Relaxed structures: Zr3Cr8Al

One point defect at a time was put into Zr3Cr8Al: Al-on-Cr antisite (site 1 of 4); Cr vacancy (site 2 of 4); Zr vacancy (next to 12 Cr and 4 Zr). The perfect cell has 36 atoms. Its lattice was held, and the atoms relaxed.

Zr3Cr8Al (P3m1), relaxed in r2SCAN+rVV10:
{"group": "P3m1", "cell": {"a": 4.974, "c": 8.002}, "sites": [["Al", "1c", "2/3", "1/3", 0.1192], ["Cr", "1b", "1/3", "2/3", 0.0546], ["Cr", "1b", "1/3", "2/3", 0.5495], ["Cr", "3d", 0.1649, 0.3297, 0.2994], ["Cr", "3d", 0.5026, 0.0052, 0.8117], ["Zr", "1a", 0, 0, 0.0009], ["Zr", "1a", 0, 0, 0.618], ["Zr", "1c", "2/3", "1/3", 0.4921]]}

A neutral Al-on-Cr antisite (site 1 of 4) in Zr3Cr8Al (P3m1), 36-atom cell, relaxed in r2SCAN:
{"group": "P31m", "cell": {"a": 8.637, "c": 8.02}, "sites": [["Al", "1a", 0, 0, 0.5529], ["Al", "3c", 0, 0.3346, 0.1187], ["Cr", "1a", 0, 0, 0.063], ["Cr", "2b", "1/3", "2/3", 0.055], ["Cr", "2b", "1/3", "2/3", 0.5521], ["Cr", "3c", 0, 0.17, 0.8182], ["Cr", "3c", 0, 0.8252, 0.2918], ["Cr", "6d", 0.1633, 0.497, 0.8117], ["Cr", "6d", 0.1654, 0.6676, 0.2993], ["Zr", "3c", 0, 0.3342, 0.4903], ["Zr", "3c", 0, 0.6649, 0.6174], ["Zr", "3c", 0, 0.6663, 0.999]]}

A neutral Al-on-Cr antisite (site 1 of 4) in Zr3Cr8Al (P3m1), 36-atom cell, relaxed in PBEsol:
{"group": "P31m", "cell": {"a": 8.566, "c": 7.974}, "sites": [["Al", "1a", 0, 0, 0.5548], ["Al", "3c", 0, 0.3345, 0.1192], ["Cr", "1a", 0, 0, 0.0583], ["Cr", "2b", "1/3", "2/3", 0.0553], ["Cr", "2b", "1/3", "2/3", 0.5525], ["Cr", "3c", 0, 0.1713, 0.8176], ["Cr", "3c", 0, 0.828, 0.2928], ["Cr", "6d", 0.1637, 0.4967, 0.8115], ["Cr", "6d", 0.1644, 0.6672, 0.2997], ["Zr", "3c", 0, 0.3345, 0.49], ["Zr", "3c", 0, 0.6646, 0.6174], ["Zr", "3c", 0, 0.6659, 0.9985]]}

A neutral Al-on-Cr antisite (site 1 of 4) in Zr3Cr8Al (P3m1), 36-atom cell, relaxed in r2SCAN+rVV10:
{"group": "P31m", "cell": {"a": 8.615, "c": 8.002}, "sites": [["Al", "1a", 0, 0, 0.5532], ["Al", "3c", 0, 0.3346, 0.1188], ["Cr", "1a", 0, 0, 0.0622], ["Cr", "2b", "1/3", "2/3", 0.0549], ["Cr", "2b", "1/3", "2/3", 0.5523], ["Cr", "3c", 0, 0.1701, 0.8181], ["Cr", "3c", 0, 0.8256, 0.292], ["Cr", "6d", 0.1633, 0.4969, 0.8117], ["Cr", "6d", 0.1652, 0.6675, 0.2994], ["Zr", "3c", 0, 0.3342, 0.4903], ["Zr", "3c", 0, 0.6649, 0.6174], ["Zr", "3c", 0, 0.6662, 0.9988]]}

A neutral Cr vacancy (site 2 of 4) in Zr3Cr8Al (P3m1), 36-atom cell, relaxed in r2SCAN:
{"group": "P31m", "cell": {"a": 8.637, "c": 8.02}, "sites": [["Al", "3c", 0, 0.3471, 0.1199], ["Cr", "1a", 0, 0, 0.5462], ["Cr", "2b", "1/3", "2/3", 0.0542], ["Cr", "2b", "1/3", "2/3", 0.5511], ["Cr", "3c", 0, 0.1683, 0.8121], ["Cr", "3c", 0, 0.8372, 0.2933], ["Cr", "6d", 0.1617, 0.4983, 0.8121], ["Cr", "6d", 0.1668, 0.6714, 0.3008], ["Zr", "3c", 0, 0.3347, 0.4905], ["Zr", "3c", 0, 0.6703, 0.6194], ["Zr", "3c", 0, 0.6764, 0.0028]]}

A neutral Cr vacancy (site 2 of 4) in Zr3Cr8Al (P3m1), 36-atom cell, relaxed in PBEsol:
{"group": "P31m", "cell": {"a": 8.566, "c": 7.974}, "sites": [["Al", "3c", 0, 0.3455, 0.1202], ["Cr", "1a", 0, 0, 0.5465], ["Cr", "2b", "1/3", "2/3", 0.0543], ["Cr", "2b", "1/3", "2/3", 0.5516], ["Cr", "3c", 0, 0.1667, 0.8122], ["Cr", "3c", 0, 0.8369, 0.2932], ["Cr", "6d", 0.1612, 0.4976, 0.812], ["Cr", "6d", 0.1661, 0.6711, 0.3009], ["Zr", "3c", 0, 0.3344, 0.4903], ["Zr", "3c", 0, 0.6698, 0.6192], ["Zr", "3c", 0, 0.6751, 0.0024]]}

A neutral Cr vacancy (site 2 of 4) in Zr3Cr8Al (P3m1), 36-atom cell, relaxed in r2SCAN+rVV10:
{"group": "P31m", "cell": {"a": 8.615, "c": 8.002}, "sites": [["Al", "3c", 0, 0.3468, 0.1199], ["Cr", "1a", 0, 0, 0.5462], ["Cr", "2b", "1/3", "2/3", 0.0543], ["Cr", "2b", "1/3", "2/3", 0.5512], ["Cr", "3c", 0, 0.168, 0.8126], ["Cr", "3c", 0, 0.8373, 0.2928], ["Cr", "6d", 0.1616, 0.4983, 0.8121], ["Cr", "6d", 0.1667, 0.6713, 0.3008], ["Zr", "3c", 0, 0.3346, 0.4905], ["Zr", "3c", 0, 0.6703, 0.6193], ["Zr", "3c", 0, 0.6763, 0.0027]]}

A neutral Zr vacancy (next to 12 Cr and 4 Zr) in Zr3Cr8Al (P3m1), 36-atom cell, relaxed in r2SCAN:
{"group": "P31m", "cell": {"a": 8.637, "c": 8.02}, "sites": [["Al", "3c", 0, 0.6695, 0.1218], ["Cr", "3c", 0, 0.159, 0.2764], ["Cr", "3c", 0, 0.3383, 0.0571], ["Cr", "3c", 0, 0.3508, 0.5464], ["Cr", "3c", 0, 0.5266, 0.8133], ["Cr", "6d", 0.1571, 0.3386, 0.8121], ["Cr", "6d", 0.1637, 0.5043, 0.3081], ["Zr", "1a", 0, 0, 0.9657], ["Zr", "2b", "1/3", "2/3", 0.0067], ["Zr", "2b", "1/3", "2/3", 0.6209], ["Zr", "3c", 0, 0.6973, 0.4992]]}

A neutral Zr vacancy (next to 12 Cr and 4 Zr) in Zr3Cr8Al (P3m1), 36-atom cell, relaxed in PBEsol:
{"group": "P31m", "cell": {"a": 8.566, "c": 7.974}, "sites": [["Al", "3c", 0, 0.669, 0.1216], ["Cr", "3c", 0, 0.1598, 0.281], ["Cr", "3c", 0, 0.3375, 0.0565], ["Cr", "3c", 0, 0.3469, 0.5485], ["Cr", "3c", 0, 0.5222, 0.8125], ["Cr", "6d", 0.1599, 0.3372, 0.8111], ["Cr", "6d", 0.1646, 0.5045, 0.3069], ["Zr", "1a", 0, 0, 0.9719], ["Zr", "2b", "1/3", "2/3", 0.0049], ["Zr", "2b", "1/3", "2/3", 0.62], ["Zr", "3c", 0, 0.6933, 0.498]]}

A neutral Zr vacancy (next to 12 Cr and 4 Zr) in Zr3Cr8Al (P3m1), 36-atom cell, relaxed in r2SCAN+rVV10:
{"group": "P31m", "cell": {"a": 8.615, "c": 8.002}, "sites": [["Al", "3c", 0, 0.6695, 0.1217], ["Cr", "3c", 0, 0.1592, 0.2772], ["Cr", "3c", 0, 0.3382, 0.057], ["Cr", "3c", 0, 0.3501, 0.5468], ["Cr", "3c", 0, 0.5259, 0.8132], ["Cr", "6d", 0.1575, 0.3383, 0.8119], ["Cr", "6d", 0.1638, 0.5043, 0.3078], ["Zr", "1a", 0, 0, 0.9662], ["Zr", "2b", "1/3", "2/3", 0.0064], ["Zr", "2b", "1/3", "2/3", 0.6208], ["Zr", "3c", 0, 0.697, 0.4992]]}
